Relaxed point defects in Ga2O3 (C2/m)

Each is one defect in a periodic cell, named by the atoms that it adds and removes. Nearby atoms may have rearranged, and its site needn't be the most stable one. Unless it was free, the lattice is the bulk crystal's, which may come from another functional.

Hf in place of one Ga atom (Ga31HfO48, charge +1), loosely relaxed in r2SCAN:
80
Lattice="7.5162 1.5195 -5.6376 -6.1277 7.5977 -0.0024 4.7393 7.5977 5.6424" pbc="T T T"
O 3.436 6.094 -5.284
Ga 5.29 3.02 -4.603
Ga 5.32 6.005 -4.604
O 7.195 3.052 -4.275
O 1.063 7.577 -4.268
Ga 8.214 4.555 -3.98
Ga 2.084 6.072 -3.99
Ga 2.006 9.112 -3.982
O 4.933 1.506 -3.444
O 4.938 4.529 -3.434
O 4.964 7.51 -3.37
O 2.568 3.045 -2.213
O 2.56 6.083 -2.218
O 8.708 7.586 -2.185
O 2.576 9.113 -2.232
O 2.571 12.148 -2.213
Ga 5.434 4.534 -1.669
Ga -0.69 6.063 -1.689
Ga -0.699 9.112 -1.688
Ga 5.456 7.559 -1.58
Ga 5.45 10.674 -1.58
O 0.299 4.549 -1.375
O 6.44 6.043 -1.363
O 0.286 7.591 -1.362
O 6.425 9.118 -1.443
O 0.304 10.618 -1.384
O 6.435 12.191 -1.361
Ga 2.18 1.54 -1.073
Ga 2.211 4.566 -1.064
Ga 2.206 7.598 -1.064
Ga 2.211 10.633 -1.06
Ga 8.339 6.061 -1.037
Ga 8.335 9.115 -1.044
O 4.1 4.566 -0.362
O -2.033 6.053 -0.374
O -2.037 9.139 -0.374
O 4.092 7.6 -0.343
O 10.213 9.113 -0.349
O 4.09 10.635 -0.339
O 4.083 13.666 -0.35
O 2.055 6.069 0.332
O 8.151 7.598 0.349
O 2.054 9.12 0.327
O 8.148 10.637 0.343
O 2.032 12.145 0.348
O 2.045 3.028 0.354
O -4.156 7.598 0.353
Ga 3.932 6.096 1.042
Ga -2.199 10.707 1.03
Ga 3.904 15.183 1.036
Hf -2.19 7.596 1.112
Ga 3.929 9.12 1.052
Ga 3.907 12.151 1.053
O -0.291 4.568 1.376
O 5.832 6.09 1.381
O -0.186 7.596 1.391
O 5.838 9.116 1.355
O -0.295 10.63 1.375
O 5.819 12.154 1.374
Ga 0.788 6.039 1.678
Ga 6.84 7.603 1.676
Ga 0.783 9.158 1.669
Ga 6.824 10.641 1.661
Ga 0.698 12.164 1.651
O 3.549 4.588 2.203
O 3.538 7.605 2.202
O 3.542 10.63 2.206
O 3.534 13.67 2.2
O -2.555 9.202 2.266
O 1.186 9.122 3.446
O 1.175 12.154 3.424
O 1.174 15.199 3.451
Ga 4.02 7.603 3.973
Ga 4.032 10.635 3.973
Ga -2.109 12.171 3.974
O 5.026 9.118 4.255
O -1.107 13.684 4.262
Ga 0.821 10.644 4.589
Ga 0.792 13.658 4.564
O 2.7 10.628 5.283

Hf in place of one Ga atom (Ga31HfO48, charge -1), loosely relaxed in r2SCAN:
80
Lattice="7.5162 1.5195 -5.6376 -6.1277 7.5977 -0.0024 4.7393 7.5977 5.6424" pbc="T T T"
O 3.44 6.096 -5.303
Ga 5.291 3.024 -4.603
Ga 5.32 6.012 -4.611
O 7.195 3.058 -4.279
O 1.074 7.583 -4.274
Ga 8.226 4.559 -3.985
Ga 2.093 6.071 -4.004
Ga 2.022 9.12 -3.993
O 4.93 1.505 -3.448
O 4.932 4.534 -3.442
O 4.955 7.522 -3.377
O 2.578 3.051 -2.221
O 2.572 6.076 -2.231
O 8.725 7.59 -2.186
O 2.592 9.119 -2.242
O 2.595 12.151 -2.217
Ga 5.432 4.544 -1.678
Ga -0.676 6.071 -1.696
Ga -0.683 9.118 -1.702
Ga 5.458 7.57 -1.587
Ga 5.444 10.669 -1.593
O 0.304 4.549 -1.382
O 6.45 6.051 -1.377
O 0.308 7.59 -1.36
O 6.436 9.122 -1.425
O 0.315 10.63 -1.398
O 6.442 12.186 -1.376
Ga 2.191 1.543 -1.088
Ga 2.217 4.564 -1.065
Ga 2.215 7.598 -1.095
Ga 2.221 10.636 -1.065
Ga 8.352 6.066 -1.049
Ga 8.344 9.12 -1.048
O 4.107 4.565 -0.361
O -2.018 6.062 -0.374
O -2.02 9.131 -0.376
O 4.09 7.597 -0.345
O 10.224 9.119 -0.341
O 4.092 10.637 -0.338
O 4.095 13.668 -0.345
O 2.051 3.028 0.337
O 2.053 6.06 0.321
O -4.143 7.603 0.339
O 8.158 7.599 0.34
O 2.057 9.128 0.315
O 8.151 10.64 0.335
O 2.035 12.151 0.334
Ga 3.927 6.095 1.039
Ga 3.923 9.119 1.048
Ga -2.199 10.699 1.023
Ga 3.907 12.155 1.049
Ga 3.913 15.188 1.026
Hf -2.185 7.594 1.103
O -0.293 4.568 1.375
O 5.827 6.09 1.375
O -0.196 7.597 1.409
O 5.83 9.115 1.361
O -0.296 10.625 1.36
O 5.816 12.156 1.364
Ga 0.698 12.161 1.638
Ga 0.791 6.039 1.674
Ga 6.846 7.603 1.668
Ga 0.791 9.155 1.664
Ga 6.824 10.641 1.653
O 3.546 4.583 2.196
O 3.526 7.605 2.195
O 3.537 10.636 2.201
O 3.538 13.68 2.199
O -2.559 9.191 2.254
O 1.212 9.124 3.442
O 1.179 12.15 3.413
O 1.187 15.2 3.443
Ga 4.019 7.602 3.967
Ga 4.029 10.635 3.966
Ga -2.104 12.17 3.967
O 5.033 9.117 4.248
O -1.097 13.685 4.253
Ga 0.8 13.655 4.548
Ga 0.826 10.642 4.579
O 2.706 10.638 5.286

Hf in place of one Ga atom (Ga31HfO48, charge +1), relaxed in HSE06:
80
Lattice="7.5162 1.5195 -5.6376 -6.1277 7.5977 -0.0024 4.7393 7.5977 5.6424" pbc="T T T"
O 3.437 6.094 -5.277
Ga 5.294 3.02 -4.602
Ga 5.325 6.007 -4.6
O 7.201 3.049 -4.277
O 1.069 7.575 -4.271
Ga 8.213 4.552 -3.981
Ga 2.083 6.071 -3.989
Ga 2.005 9.11 -3.981
O 4.956 1.505 -3.446
O 4.957 4.532 -3.434
O 4.976 7.524 -3.375
O 2.548 3.047 -2.211
O 2.542 6.083 -2.215
O 8.688 7.586 -2.187
O 2.556 9.109 -2.23
O 2.553 12.144 -2.214
Ga 5.437 4.54 -1.668
Ga -0.682 6.066 -1.692
Ga -0.691 9.116 -1.692
Ga 5.452 7.564 -1.585
Ga 5.449 10.669 -1.587
O 0.293 4.552 -1.373
O 6.432 6.05 -1.361
O 0.28 7.594 -1.362
O 6.417 9.117 -1.43
O 0.297 10.622 -1.383
O 6.429 12.184 -1.361
Ga 2.17 1.545 -1.074
Ga 2.206 4.568 -1.062
Ga 2.202 7.597 -1.062
Ga 2.207 10.631 -1.061
Ga 8.336 6.059 -1.041
Ga 8.331 9.113 -1.044
O 4.101 4.563 -0.365
O -2.03 6.062 -0.385
O -2.033 9.132 -0.384
O 10.214 9.115 -0.357
O 4.085 13.665 -0.36
O 4.09 7.598 -0.346
O 4.091 10.634 -0.346
O 2.055 6.07 0.343
O 2.053 9.12 0.337
O 2.047 3.027 0.362
O -4.15 7.596 0.363
O 8.15 7.597 0.356
O 8.15 10.635 0.352
O 2.033 12.144 0.353
Ga 3.936 6.101 1.049
Ga -2.195 10.71 1.033
Ga 3.906 15.18 1.034
Hf -2.188 7.596 1.095
Ga 3.933 9.122 1.055
Ga 3.914 12.152 1.053
O -0.284 4.565 1.375
O 5.839 6.087 1.381
O -0.192 7.596 1.392
O 5.842 9.116 1.361
O -0.289 10.627 1.372
O 5.828 12.153 1.374
Ga 0.696 12.16 1.648
Ga 0.779 6.041 1.677
Ga 6.835 7.602 1.674
Ga 0.776 9.153 1.67
Ga 6.823 10.64 1.66
O 3.571 4.588 2.205
O 3.558 7.609 2.206
O 3.561 10.634 2.207
O 3.554 13.669 2.199
O -2.54 9.19 2.259
O 1.169 9.121 3.445
O 1.156 12.151 3.423
O 1.151 15.2 3.453
Ga 4.027 7.603 3.976
Ga 4.033 10.641 3.973
Ga -2.101 12.168 3.977
O 5.017 9.123 4.259
O -1.112 13.682 4.263
Ga 0.816 10.64 4.589
Ga 0.784 13.654 4.559
O 2.7 10.637 5.279

Hf in place of one Ga atom (Ga31HfO48, atomic moments summing to 0.7 μB), relaxed in HSE06:
80
Lattice="7.5162 1.5195 -5.6376 -6.1277 7.5977 -0.0024 4.7393 7.5977 5.6424" pbc="T T T"
O 3.442 6.092 -5.284
Ga 5.299 3.017 -4.603
Ga 5.327 6.003 -4.6
O 7.206 3.045 -4.278
O 1.074 7.574 -4.272
Ga 8.221 4.548 -3.984
Ga 2.092 6.069 -3.992
Ga 2.014 9.108 -3.98
O 4.958 1.503 -3.446
O 4.96 4.527 -3.436
O 4.973 7.519 -3.376
O 2.559 3.047 -2.215
O 2.553 6.082 -2.218
O 8.697 7.582 -2.192
O 2.567 9.109 -2.23
O 2.562 12.142 -2.216
Ga 5.441 4.538 -1.669
Ga -0.679 6.065 -1.691
Ga -0.687 9.113 -1.69
Ga 5.457 7.563 -1.586
Ga 5.453 10.666 -1.587
O 0.3 4.552 -1.377
O 6.441 6.048 -1.364
O 0.291 7.592 -1.37
O 6.426 9.115 -1.435
O 0.304 10.62 -1.386
O 6.436 12.182 -1.363
Ga 2.178 1.545 -1.079
Ga 2.213 4.568 -1.066
Ga 2.21 7.596 -1.064
Ga 8.341 9.11 -1.05
Ga 2.215 10.629 -1.063
Ga 8.345 6.057 -1.045
O 4.108 4.562 -0.363
O -2.025 6.061 -0.38
O -2.028 9.129 -0.379
O 10.222 9.113 -0.355
O 4.092 13.664 -0.358
O 4.1 7.596 -0.345
O 4.099 10.634 -0.345
O 2.058 6.068 0.339
O 2.057 9.119 0.333
O 8.157 10.633 0.345
O 2.039 12.144 0.348
O 2.052 3.026 0.355
O -4.145 7.596 0.357
O 8.157 7.596 0.35
Ga 3.939 6.099 1.049
Ga -2.191 10.71 1.033
Ga 3.911 15.179 1.034
Hf -2.188 7.594 1.101
Ga 3.936 9.12 1.053
Ga 3.919 12.151 1.052
O -0.283 4.559 1.373
O 5.842 6.087 1.38
O -0.191 7.594 1.387
O 5.847 9.116 1.357
O -0.286 10.629 1.37
O 5.832 12.152 1.373
Ga 0.704 12.161 1.645
Ga 0.781 6.037 1.673
Ga 6.843 7.601 1.672
Ga 0.779 9.152 1.667
Ga 6.832 10.639 1.657
O 3.574 4.588 2.204
O 3.562 7.608 2.204
O 3.566 10.632 2.205
O 3.557 13.668 2.199
O -2.543 9.191 2.257
O 1.179 9.119 3.44
O 1.168 12.149 3.42
O 1.163 15.199 3.451
Ga 4.031 7.602 3.974
Ga 4.038 10.639 3.972
Ga -2.095 12.167 3.976
O 5.026 9.121 4.254
O -1.104 13.682 4.26
Ga 0.824 10.637 4.583
Ga 0.792 13.651 4.554
O 2.706 10.633 5.28

F in place of one O atom (FGa32O47, charge -1), loosely relaxed in r2SCAN:
80
Lattice="7.5162 1.5195 -5.6376 -6.1277 7.5977 -0.0024 4.7393 7.5977 5.6424" pbc="T T T"
Ga 5.308 6.058 -4.631
Ga 5.37 3.073 -4.528
O 7.267 3.064 -4.236
O 1.145 7.589 -4.244
Ga 2.127 6.059 -3.969
Ga 2.121 9.126 -3.97
O 4.813 7.541 -3.554
O 5.031 1.518 -3.421
O 4.979 4.591 -3.407
O 2.585 3.041 -2.229
O 2.539 6.09 -2.183
O 8.74 7.617 -2.188
O 2.478 9.142 -2.169
O 2.515 12.213 -2.18
Ga 5.278 7.902 -1.752
Ga 5.254 10.339 -1.771
Ga 5.429 13.523 -1.667
Ga 5.452 4.72 -1.638
Ga -0.679 6.079 -1.648
Ga -0.671 9.171 -1.648
O 0.301 4.549 -1.378
O 6.361 6.308 -1.405
O 6.346 11.929 -1.439
O 0.277 7.617 -1.309
O 0.265 10.731 -1.346
Ga 2.216 1.512 -1.097
Ga 2.202 4.555 -1.058
Ga 8.286 6.13 -1.014
Ga 2.183 7.608 -1
Ga 8.623 9.115 -1.017
Ga 2.164 10.68 -1.012
F 6.816 9.064 -0.752
O 4.088 4.593 -0.356
O -2.049 6.065 -0.397
O -2.045 9.114 -0.397
O 4.031 7.597 -0.292
O 10.365 9.101 -0.304
O 4.017 10.661 -0.305
O 4.115 13.646 -0.349
O 2.015 3.079 0.3
O -4.135 7.577 0.286
O 8.133 13.613 0.307
O 1.995 6.083 0.381
O 8.285 7.541 0.433
O 1.977 9.127 0.399
O 8.273 10.662 0.419
O 1.992 12.202 0.364
Ga -2.276 7.591 1.015
Ga -2.229 10.656 1.002
Ga 3.932 12.146 1.033
Ga 3.898 6.092 1.061
Ga 3.884 9.122 1.072
Ga 3.993 15.159 1.092
O -0.298 4.572 1.377
O 5.82 6.083 1.366
O -0.331 10.626 1.38
O 5.859 12.143 1.364
O -0.379 7.595 1.48
O 5.791 9.114 1.498
Ga 6.842 7.599 1.611
Ga 6.851 10.618 1.63
Ga 0.743 3.072 1.664
Ga 0.677 6.091 1.694
Ga 0.652 9.111 1.698
Ga 0.666 12.149 1.664
O -2.736 9.168 2.07
O 3.553 4.551 2.2
O 3.544 7.594 2.248
O 3.542 10.647 2.227
O 3.626 13.647 2.224
O 1.142 12.089 3.429
O 1.156 15.162 3.402
O 1.21 9.094 3.45
Ga 4.144 7.542 3.974
Ga 4.043 10.624 3.986
O -1.089 13.564 4.24
O 5.051 9.109 4.284
Ga 0.749 10.582 4.611
Ga 0.812 13.633 4.557
O 2.722 10.631 5.296

F in place of one O atom (FGa32O47, charge -1), loosely relaxed in HSE06:
80
Lattice="7.5162 1.5195 -5.6376 -6.1277 7.5977 -0.0024 4.7393 7.5977 5.6424" pbc="T T T"
O 3.405 6.103 -5.25
Ga 5.27 3.046 -4.588
Ga 5.326 6.059 -4.636
O 7.145 3.109 -4.428
O 1.134 7.698 -4.173
Ga 8.187 4.554 -4.013
Ga 2.062 6.131 -3.942
Ga 2.098 9.288 -3.732
O 5.218 7.558 -3.507
O 4.954 1.526 -3.421
O 4.937 4.572 -3.441
O 2.531 12.303 -2.251
O 2.533 3.005 -2.203
O 2.509 5.979 -2.158
O 8.619 7.612 -2.181
F 3.357 8.35 -2.229
Ga 5.384 4.577 -1.658
Ga -0.685 6.081 -1.682
Ga 5.332 7.603 -1.669
Ga -0.676 9.122 -1.66
Ga 5.431 10.635 -1.666
O 0.271 4.538 -1.399
O 6.358 6.095 -1.352
O 0.344 7.598 -1.405
O 6.374 9.103 -1.353
Ga 2.219 10.575 -1.435
O 6.405 12.156 -1.35
O 0.246 10.672 -1.35
Ga 2.182 1.493 -1.01
Ga 2.18 4.484 -1.017
Ga 8.269 6.104 -1.001
Ga 8.289 9.119 -1.036
Ga 2.208 7.434 -0.894
O -2.041 6.092 -0.416
O -2.018 9.103 -0.369
O 4.041 10.626 -0.432
O 4.075 4.528 -0.33
O 10.178 9.115 -0.349
O 4.096 13.713 -0.347
O 4.143 7.484 -0.201
O 2.058 9.033 0.279
O 2.046 3.009 0.36
O 2.01 6.006 0.43
O -4.105 7.616 0.42
O 8.142 7.622 0.389
O 8.133 10.647 0.368
O 2.037 12.22 0.353
Ga -2.196 7.592 1.023
Ga 3.907 9.096 1.037
Ga -2.164 10.625 1.038
Ga 3.886 12.159 0.997
Ga 3.944 6.057 1.125
Ga 3.957 15.218 1.06
O -0.285 4.543 1.282
O -0.262 7.618 1.318
O 5.847 6.074 1.438
O 5.811 9.139 1.379
O -0.251 10.635 1.376
O 5.812 12.188 1.37
Ga 0.742 9.114 1.622
Ga 0.623 6.065 1.699
Ga 6.803 7.616 1.682
Ga 6.792 10.665 1.674
Ga 0.733 12.163 1.656
O 3.611 4.532 2.226
O -2.502 9.118 2.193
O 3.541 10.632 2.168
O 3.597 13.69 2.194
O 3.544 7.597 2.261
O 1.123 9.113 3.426
O 1.126 12.166 3.45
O 1.12 15.196 3.458
Ga 4.025 7.607 4.027
Ga 4.006 10.632 3.951
Ga -2.094 12.159 3.999
O 5.017 9.13 4.227
O -1.121 13.681 4.309
Ga 0.788 10.645 4.577
Ga 0.785 13.689 4.637
O 2.652 10.66 5.234

Ti in place of one Ga atom (Ga31O48Ti, charge +1), loosely relaxed in r2SCAN:
80
Lattice="7.5162 1.5195 -5.6376 -6.1277 7.5977 -0.0024 4.7393 7.5977 5.6424" pbc="T T T"
O 3.436 6.097 -5.282
Ga 5.3 3.033 -4.597
Ga 5.316 6.039 -4.627
O 7.206 3.046 -4.272
O 1.077 7.589 -4.271
Ga 8.207 4.56 -3.978
Ga 2.081 6.074 -3.988
Ga 2.044 9.115 -3.979
O 4.938 1.516 -3.437
O 4.947 4.56 -3.442
O 4.997 7.623 -3.422
O 2.573 3.041 -2.204
O 2.579 6.085 -2.219
O 8.687 7.597 -2.203
O 2.575 9.118 -2.219
O 2.572 12.149 -2.213
Ga 5.427 4.545 -1.671
Ga -0.695 6.071 -1.674
Ga -0.704 9.105 -1.674
Ga 5.448 7.584 -1.601
Ga 5.442 10.647 -1.599
O 0.301 4.553 -1.371
O 6.43 6.063 -1.39
O 0.296 7.591 -1.367
O 6.431 9.117 -1.391
O 0.29 10.624 -1.378
O 6.426 12.168 -1.381
Ga 2.199 1.527 -1.054
Ga 2.211 4.566 -1.061
Ga 2.206 7.598 -1.063
Ga 2.2 10.634 -1.054
Ga 8.336 6.071 -1.043
Ga 8.339 9.115 -1.036
O 4.093 4.563 -0.362
O -2.031 6.092 -0.352
O 4.088 7.599 -0.351
O 10.215 9.116 -0.35
O 4.085 13.672 -0.353
O -2.033 9.1 -0.347
O 4.084 10.631 -0.348
O 2.041 6.077 0.343
O 2.036 9.11 0.341
O 8.157 10.643 0.348
O 2.028 12.149 0.347
O 2.049 3.021 0.366
O -4.091 7.596 0.381
O 8.156 7.595 0.353
Ga -2.198 10.677 1.02
Ga 3.911 15.19 1.044
Ga 3.925 6.085 1.05
Ti -2.197 7.597 1.107
Ga 3.921 9.117 1.058
Ga 3.911 12.153 1.051
O -0.305 4.566 1.368
O 5.83 6.084 1.372
O -0.291 7.593 1.366
O 5.832 9.118 1.37
O -0.306 10.632 1.374
O 5.825 12.153 1.37
Ga 0.737 6.056 1.662
Ga 6.832 7.601 1.674
Ga 0.73 9.136 1.656
Ga 6.829 10.638 1.666
Ga 0.697 12.161 1.656
O 3.556 4.56 2.204
O 3.551 7.597 2.207
O -2.52 9.088 2.217
O 3.552 10.632 2.207
O 3.55 13.671 2.205
O 1.166 9.108 3.428
O 1.175 12.154 3.43
O 1.172 15.197 3.449
Ga 4.032 7.597 3.979
Ga 4.045 10.63 3.973
Ga -2.1 12.164 3.976
O 5.038 9.111 4.272
O -1.095 13.677 4.269
Ga 0.819 10.634 4.581
Ga 0.81 13.667 4.578
O 2.701 10.632 5.273

Ti in place of one Ga atom (Ga31O48Ti, atomic moments summing to 0.9 μB), loosely relaxed in r2SCAN:
80
Lattice="7.5162 1.5195 -5.6376 -6.1277 7.5977 -0.0024 4.7393 7.5977 5.6424" pbc="T T T"
O 3.416 6.07 -5.289
Ga 5.305 3.029 -4.594
Ga 5.313 6.049 -4.605
O 7.21 3.039 -4.266
O 1.079 7.589 -4.269
Ga 8.219 4.552 -3.974
Ga 2.085 6.076 -3.983
Ga 2.064 9.111 -3.98
O 4.941 1.512 -3.437
O 4.945 4.543 -3.436
O 4.962 7.546 -3.409
O 2.564 3.046 -2.209
O 2.563 6.081 -2.21
O 8.694 7.595 -2.199
O 2.564 9.115 -2.211
O 2.57 12.151 -2.205
Ga 5.429 4.55 -1.665
Ga -0.707 6.066 -1.667
Ga -0.709 9.115 -1.666
Ga 5.431 7.584 -1.64
Ga 5.43 10.644 -1.639
O 0.302 4.553 -1.381
O 6.43 6.065 -1.37
O 0.29 7.592 -1.385
O 6.423 9.114 -1.381
O 0.301 10.63 -1.383
O 6.427 12.163 -1.367
Ga 2.208 4.564 -1.051
Ga 2.2 7.597 -1.054
Ga 2.206 10.634 -1.05
Ga 2.211 1.529 -1.045
Ga 8.334 6.073 -1.043
Ga 8.329 9.115 -1.043
O 4.095 4.576 -0.357
O -2.038 6.005 -0.373
O 10.216 9.112 -0.353
O -2.038 9.188 -0.373
O 4.089 13.673 -0.354
O 4.09 7.601 -0.347
O 4.091 10.632 -0.345
O 2.04 6.08 0.347
O -4.125 7.596 0.348
O 2.039 9.118 0.346
O 2.033 3.043 0.353
O 8.162 7.596 0.355
O 8.159 10.633 0.351
O 2.037 12.154 0.35
Ga 3.927 6.089 1.045
Ga -2.198 10.667 1.032
Ga 3.916 12.15 1.049
Ga 3.916 15.189 1.046
Ti -2.196 7.597 1.064
Ga 3.924 9.119 1.05
O -0.291 4.55 1.377
O 5.835 6.091 1.378
O -0.25 7.595 1.355
O 5.834 9.118 1.375
O -0.287 10.648 1.374
O 5.823 12.154 1.375
Ga 0.724 6.058 1.664
Ga 6.838 7.604 1.676
Ga 0.72 9.134 1.659
Ga 6.828 10.64 1.663
Ga 0.704 12.167 1.658
O 3.56 4.577 2.204
O 3.557 7.602 2.208
O -2.551 9.168 2.228
O 3.556 10.631 2.21
O 3.551 13.669 2.202
O 1.174 9.112 3.433
O 1.174 12.152 3.43
O 1.184 15.196 3.445
Ga 4.039 7.595 3.981
Ga 4.043 10.631 3.982
Ga -2.091 12.157 3.974
O 5.041 9.113 4.264
O -1.09 13.674 4.263
Ga 0.817 10.633 4.586
Ga 0.82 13.665 4.593
O 2.701 10.617 5.282

Ti in place of one Ga atom (Ga31O48Ti, charge +1), loosely relaxed in HSE06:
80
Lattice="7.5162 1.5195 -5.6376 -6.1277 7.5977 -0.0024 4.7393 7.5977 5.6424" pbc="T T T"
O 3.441 6.097 -5.273
Ga 5.301 3.031 -4.598
Ga 5.326 6.042 -4.624
O 7.211 3.042 -4.274
O 1.084 7.59 -4.271
Ga 8.207 4.555 -3.978
Ga 2.081 6.073 -3.988
Ga 2.046 9.115 -3.977
O 4.958 1.512 -3.44
O 4.964 4.562 -3.446
O 5.008 7.641 -3.429
O 2.555 3.042 -2.203
O 2.559 6.087 -2.218
O 8.67 7.595 -2.205
O 2.555 9.115 -2.217
O 2.555 12.147 -2.212
Ga 5.428 4.551 -1.674
Ga -0.692 6.074 -1.673
Ga -0.7 9.11 -1.676
Ga 5.446 7.589 -1.606
Ga 5.444 10.642 -1.604
O 0.295 4.557 -1.37
O 6.423 6.068 -1.389
O 0.289 7.595 -1.369
O 6.426 9.115 -1.388
O 0.284 10.629 -1.378
O 6.42 12.164 -1.383
Ga 2.193 1.53 -1.055
Ga 2.207 4.569 -1.061
Ga 2.201 7.599 -1.057
Ga 2.197 10.633 -1.053
Ga 8.335 6.069 -1.043
Ga 8.338 9.113 -1.039
O 4.096 4.56 -0.365
O -2.03 6.102 -0.353
O 4.089 7.599 -0.357
O 10.218 9.116 -0.356
O 4.087 10.633 -0.356
O 4.089 13.669 -0.363
O -2.03 9.086 -0.35
O 2.048 3.021 0.372
O 2.037 6.076 0.353
O -4.078 7.595 0.392
O 8.151 7.595 0.359
O 2.034 9.112 0.351
O 8.156 10.64 0.355
O 2.027 12.147 0.353
Ga -2.196 10.674 1.017
Ga 3.913 15.185 1.04
Ga 3.927 6.088 1.051
Ti -2.195 7.595 1.107
Ga 3.925 9.119 1.056
Ga 3.916 12.155 1.051
O -0.294 4.565 1.37
O 5.835 6.081 1.373
O -0.302 7.596 1.364
O 5.838 9.116 1.373
O -0.302 10.628 1.374
O 5.833 12.153 1.37
Ga 0.729 6.063 1.663
Ga 6.829 7.598 1.675
Ga 0.725 9.131 1.658
Ga 6.827 10.637 1.666
Ga 0.694 12.157 1.656
O 3.576 4.558 2.2
O 3.569 7.601 2.207
O -2.506 9.071 2.209
O 3.57 10.634 2.207
O 3.566 13.671 2.207
O 1.151 9.109 3.429
O 1.159 12.15 3.431
O 1.154 15.195 3.453
Ga 4.036 7.599 3.979
Ga 4.046 10.636 3.973
Ga -2.095 12.163 3.975
O 5.031 9.116 4.272
O -1.101 13.678 4.269
Ga 0.815 10.631 4.583
Ga 0.803 13.662 4.578
O 2.702 10.639 5.27

Ti in place of one Ga atom (Ga31O48Ti, atomic moments summing to 0.9 μB), loosely relaxed in HSE06:
80
Lattice="7.5162 1.5195 -5.6376 -6.1277 7.5977 -0.0024 4.7393 7.5977 5.6424" pbc="T T T"
O 3.415 6.067 -5.278
Ga 5.312 3.03 -4.597
Ga 5.318 6.053 -4.597
O 7.224 3.038 -4.266
O 1.09 7.59 -4.267
Ga 8.219 4.553 -3.973
Ga 2.084 6.073 -3.979
Ga 2.07 9.111 -3.978
O 4.966 1.514 -3.441
O 4.969 4.541 -3.434
O 4.964 7.536 -3.406
O 2.545 3.047 -2.211
O 2.54 6.08 -2.206
O 8.677 7.595 -2.195
O 2.549 9.112 -2.208
O 2.55 12.153 -2.202
Ga 5.435 4.556 -1.663
Ga -0.704 6.067 -1.67
Ga -0.705 9.122 -1.671
Ga 5.428 7.583 -1.644
Ga 5.426 10.649 -1.649
O 0.293 4.553 -1.379
O 6.426 6.07 -1.358
O 0.275 7.596 -1.372
O 6.411 9.117 -1.385
O 0.298 10.634 -1.381
O 6.422 12.162 -1.364
Ga 2.205 1.532 -1.05
Ga 2.202 4.562 -1.049
Ga 8.333 6.074 -1.039
Ga 2.194 7.595 -1.049
Ga 8.324 9.115 -1.04
Ga 2.204 10.634 -1.049
O 4.098 4.575 -0.362
O -2.035 6.002 -0.377
O 4.089 7.601 -0.352
O 10.221 9.113 -0.359
O -2.036 9.191 -0.377
O 4.093 10.634 -0.352
O 4.096 13.674 -0.362
O 2.027 3.045 0.356
O 2.039 6.079 0.356
O -4.118 7.595 0.352
O 8.16 7.598 0.363
O 2.04 9.117 0.353
O 8.156 10.631 0.36
O 2.037 12.154 0.359
Ga 3.934 6.091 1.044
Ti -2.182 7.593 1.039
Ga 3.931 9.118 1.049
Ga -2.2 10.663 1.039
Ga 3.922 12.152 1.048
Ga 3.923 15.189 1.042
O -0.281 4.555 1.381
O 5.842 6.085 1.383
O -0.246 7.597 1.376
O 5.841 9.114 1.378
O -0.283 10.638 1.372
O 5.83 12.153 1.376
Ga 0.729 6.06 1.669
Ga 6.837 7.6 1.675
Ga 0.727 9.134 1.667
Ga 6.824 10.638 1.662
Ga 0.7 12.16 1.658
O 3.581 4.58 2.203
O 3.574 7.604 2.208
O -2.553 9.175 2.225
O 3.575 10.632 2.209
O 3.573 13.671 2.2
O 1.158 9.115 3.44
O 1.156 12.146 3.429
O 1.172 15.194 3.447
Ga 4.042 7.597 3.979
Ga 4.041 10.633 3.981
Ga -2.085 12.158 3.973
O 5.035 9.116 4.263
O -1.094 13.676 4.264
Ga 0.813 10.635 4.596
Ga 0.817 13.659 4.59
O 2.705 10.619 5.281

Ge in place of one Ga atom (Ga31GeO48, charge -1), loosely relaxed in r2SCAN:
80
Lattice="7.5162 1.5195 -5.6376 -6.1277 7.5977 -0.0024 4.7393 7.5977 5.6424" pbc="T T T"
O 3.418 6.101 -5.308
Ga 5.143 3.059 -4.575
Ga 5.33 6.058 -4.609
O 6.949 3.079 -4.304
O 1.212 7.832 -4.208
Ga 8.259 4.4 -3.959
Ga 2.128 6.223 -3.966
Ge 2.258 9.43 -3.907
O 4.961 7.585 -3.452
O 4.85 1.503 -3.426
O 4.816 4.606 -3.417
O 2.572 3.043 -2.227
O 2.551 6.1 -2.181
O 8.695 7.577 -2.219
O 2.589 12.169 -2.154
O 2.581 9.069 -2.062
Ga 5.431 4.564 -1.689
Ga -0.658 6.08 -1.67
Ga 5.391 7.581 -1.666
Ga -0.683 9.124 -1.698
Ga 5.43 10.621 -1.663
O 0.32 4.556 -1.365
O 6.421 6.079 -1.382
O 0.3 7.613 -1.355
O 6.408 9.09 -1.373
O 0.316 10.646 -1.402
O 6.41 12.155 -1.383
Ga 2.244 1.506 -1.082
Ga 2.23 4.554 -1.053
Ga 8.319 9.089 -1.072
Ga 8.335 6.087 -1.031
Ga 2.193 7.574 -0.973
Ga 2.224 10.646 -0.991
O 4.114 4.567 -0.36
O -1.982 6.034 -0.371
O -2.004 9.126 -0.378
O 10.18 9.102 -0.377
O 4.107 7.587 -0.308
O 4.123 10.658 -0.323
O 4.122 13.717 -0.333
O -4.005 7.528 0.23
O 2.071 3.049 0.318
O 8.166 7.594 0.329
O 8.099 10.643 0.333
O 2.043 6.067 0.373
O 2.043 9.136 0.428
O 2.061 12.175 0.385
Ga -2.171 7.571 1.001
Ga -2.195 10.636 1.024
Ga 3.99 15.258 1.038
Ga 3.934 6.086 1.062
Ga 3.924 9.128 1.086
Ga 3.954 12.195 1.061
O -0.287 10.639 1.345
O -0.276 4.454 1.393
O 5.84 6.094 1.369
O -0.274 7.544 1.359
O 5.831 9.149 1.378
O 5.861 12.268 1.383
Ga 6.842 7.627 1.629
Ga 0.691 12.163 1.644
Ga 0.686 5.993 1.657
Ga 0.664 9.095 1.676
Ga 6.78 10.702 1.665
O 3.579 4.556 2.196
O 3.586 7.604 2.237
O -2.455 9.097 2.18
O 3.628 10.672 2.232
O 3.64 13.735 2.196
O 1.137 9.113 3.443
O 1.168 12.159 3.409
O 1.192 15.187 3.386
Ga 4.052 7.601 4.017
Ga 4.044 10.639 4.026
Ga -2.1 12.155 3.968
O 5.054 9.119 4.294
O -1.095 13.665 4.262
Ga 0.791 10.657 4.578
Ga 0.835 13.669 4.559
O 2.648 10.664 5.256
